Relaxed crystal structures

K2CdI2F2 (I4/mmm), relaxed in vdW-DF-cx:
{"group": "I4/mmm", "cell": {"a": 4.676, "c": 17.023}, "sites": [["K", "4e", 0, 0, 0.3955], ["Cd", "2a", 0, 0, 0], ["I", "4e", 0, 0, 0.1671], ["F", "4c", 0, 0.5, 0]]}

PbIF (P4/nmm), relaxed in vdW-DF-cx:
{"group": "P4/nmm", "origin": 2, "cell": {"a": 4.202, "c": 8.818}, "sites": [["Pb", "2c", 0.25, 0.25, 0.165], ["I", "2c", 0.25, 0.25, 0.6602], ["F", "2a", 0.75, 0.25, 0]]}

CsIF6 (R-3), relaxed in vdW-DF-cx:
{"group": "R-3", "cell": {"a": 8.143, "c": 8.253}, "sites": [["Cs", "3b", 0, 0, 0.5], ["I", "3a", 0, 0, 0], ["F", "18f", 0.1639, 0.9435, 0.1445]]}

IF5 (I4), relaxed in vdW-DF-cx:
{"group": "I4", "cell": {"a": 6.286, "c": 5.174}, "sites": [["I", "2a", 0, 0, 0], ["F", "2a", 0, 0, 0.3589], ["F", "8c", 0.2813, 0.1067, 0.0536]]}

IF5 (Cm), relaxed in vdW-DF-cx:
{"group": "Cm", "cell": {"a": 4.829, "b": 9.284, "c": 4.846, "beta": 104.89}, "sites": [["I", "2a", 0, 0, 0], ["F", "2a", 0.2888, 0, 0.8084], ["F", "4b", 0.2431, 0.1443, 0.2184], ["F", "4b", 0.8436, 0.1417, 0.7185]]}

IF5 (P4), relaxed in vdW-DF-cx:
{"group": "P4", "cell": {"a": 5.683, "c": 4.922}, "sites": [["I", "1a", 0, 0, 0], ["F", "1a", 0, 0, 0.3805], ["F", "4d", 0.2806, 0.1775, 0.0559]]}

IF5 (I4mm), relaxed in vdW-DF-cx:
{"group": "I4mm", "cell": {"a": 6.666, "c": 5.086}, "sites": [["I", "2a", 0, 0, 0], ["F", "2a", 0, 0, 0.3677], ["F", "8d", 0.2829, 0, 0.0551]]}

TlIF6 (R-3), relaxed in vdW-DF-cx:
{"group": "R-3", "cell": {"a": 7.871, "c": 7.936}, "sites": [["Tl", "3b", 0, 0, 0.5], ["I", "3a", 0, 0, 0], ["F", "18f", 0.1668, 0.9385, 0.151]]}

Cd(BF4)I (C2), relaxed in vdW-DF-cx:
{"group": "I2", "cell": {"a": 4.546, "b": 8.296, "c": 7.432, "beta": 94.23}, "sites": [["Cd", "2a", 0, 0, 0], ["I", "2b", 0.5, 0.187, 0], ["B", "2b", 0.5, 0.67, 0], ["F", "4c", 0.2664, 0.773, 0.9277], ["F", "4c", 0.0967, 0.0754, 0.3604]]}

KIF6 (R-3), relaxed in vdW-DF-cx:
{"group": "R-3", "cell": {"a": 7.775, "c": 7.726}, "sites": [["K", "3b", 0, 0, 0.5], ["I", "3a", 0, 0, 0], ["F", "18f", 0.1644, 0.9339, 0.1571]]}

TlIF4 (P4/m), relaxed in vdW-DF-cx:
{"group": "P4/m", "cell": {"a": 5.837, "c": 3.983}, "sites": [["Tl", "1d", 0.5, 0.5, 0.5], ["I", "1a", 0, 0, 0], ["F", "4j", 0.2882, 0.1997, 0]]}
